Relaxed structures: CsAuSe2

Hydrostatic pressure was applied to CsAuSe2. The atoms and the lattice relaxed at each pressure.

CsAuSe2 (P4/mbm), at 0.5 GPa, relaxed in HSE06 (VASP):
{"group": "P4/mbm", "cell": {"a": 8.349, "c": 3.744}, "sites": [["Au", "2d", 0, 0.5, 0], ["Cs", "2a", 0, 0, 0], ["Se", "4h", 0.1379, 0.6379, 0.5]]}

CsAuSe2 (P4/mbm), at 0.5 GPa, relaxed in PBEsol (VASP):
{"group": "P4/mbm", "cell": {"a": 8.124, "c": 3.74}, "sites": [["Au", "2d", 0, 0.5, 0], ["Cs", "2a", 0, 0, 0], ["Se", "4h", 0.1417, 0.6417, 0.5]]}

CsAuSe2 (P4/mbm), at 0.5 GPa, relaxed in r2SCAN (VASP):
{"group": "P4/mbm", "cell": {"a": 8.287, "c": 3.752}, "sites": [["Au", "2d", 0, 0.5, 0], ["Cs", "2a", 0, 0, 0], ["Se", "4h", 0.14, 0.64, 0.5]]}

CsAuSe2 (P4/mbm), at 1 GPa, relaxed in HSE06 (VASP):
{"group": "P4/mbm", "cell": {"a": 8.265, "c": 3.735}, "sites": [["Au", "2d", 0, 0.5, 0], ["Cs", "2a", 0, 0, 0], ["Se", "4h", 0.1393, 0.6393, 0.5]]}

CsAuSe2 (P4/mbm), at 1 GPa, relaxed in PBEsol (VASP):
{"group": "P4/mbm", "cell": {"a": 8.047, "c": 3.733}, "sites": [["Au", "2d", 0, 0.5, 0], ["Cs", "2a", 0, 0, 0], ["Se", "4h", 0.1431, 0.6431, 0.5]]}

CsAuSe2 (P4/mbm), at 1 GPa, relaxed in r2SCAN (VASP):
{"group": "P4/mbm", "cell": {"a": 8.21, "c": 3.744}, "sites": [["Au", "2d", 0, 0.5, 0], ["Cs", "2a", 0, 0, 0], ["Se", "4h", 0.1413, 0.6413, 0.5]]}

CsAuSe2 (P4/mbm), at 1.5 GPa, relaxed in HSE06 (VASP):
{"group": "P4/mbm", "cell": {"a": 8.188, "c": 3.727}, "sites": [["Au", "2d", 0, 0.5, 0], ["Cs", "2a", 0, 0, 0], ["Se", "4h", 0.1407, 0.6407, 0.5]]}

CsAuSe2 (P4/mbm), at 1.5 GPa, relaxed in PBEsol (VASP):
{"group": "P4/mbm", "cell": {"a": 7.976, "c": 3.726}, "sites": [["Au", "2d", 0, 0.5, 0], ["Cs", "2a", 0, 0, 0], ["Se", "4h", 0.1443, 0.6443, 0.5]]}

CsAuSe2 (P4/mbm), at 1.5 GPa, relaxed in r2SCAN (VASP):
{"group": "P4/mbm", "cell": {"a": 8.14, "c": 3.737}, "sites": [["Au", "2d", 0, 0.5, 0], ["Cs", "2a", 0, 0, 0], ["Se", "4h", 0.1425, 0.6425, 0.5]]}

CsAuSe2 (P4/mbm), at 2 GPa, relaxed in HSE06 (VASP):
{"group": "P4/mbm", "cell": {"a": 8.118, "c": 3.719}, "sites": [["Au", "2d", 0, 0.5, 0], ["Cs", "2a", 0, 0, 0], ["Se", "4h", 0.1419, 0.6419, 0.5]]}

CsAuSe2 (P4/mbm), at 2 GPa, relaxed in PBEsol (VASP):
{"group": "P4/mbm", "cell": {"a": 7.913, "c": 3.72}, "sites": [["Au", "2d", 0, 0.5, 0], ["Cs", "2a", 0, 0, 0], ["Se", "4h", 0.1455, 0.6455, 0.5]]}

CsAuSe2 (P4/mbm), at 2 GPa, relaxed in r2SCAN (VASP):
{"group": "P4/mbm", "cell": {"a": 8.077, "c": 3.731}, "sites": [["Au", "2d", 0, 0.5, 0], ["Cs", "2a", 0, 0, 0], ["Se", "4h", 0.1435, 0.6435, 0.5]]}
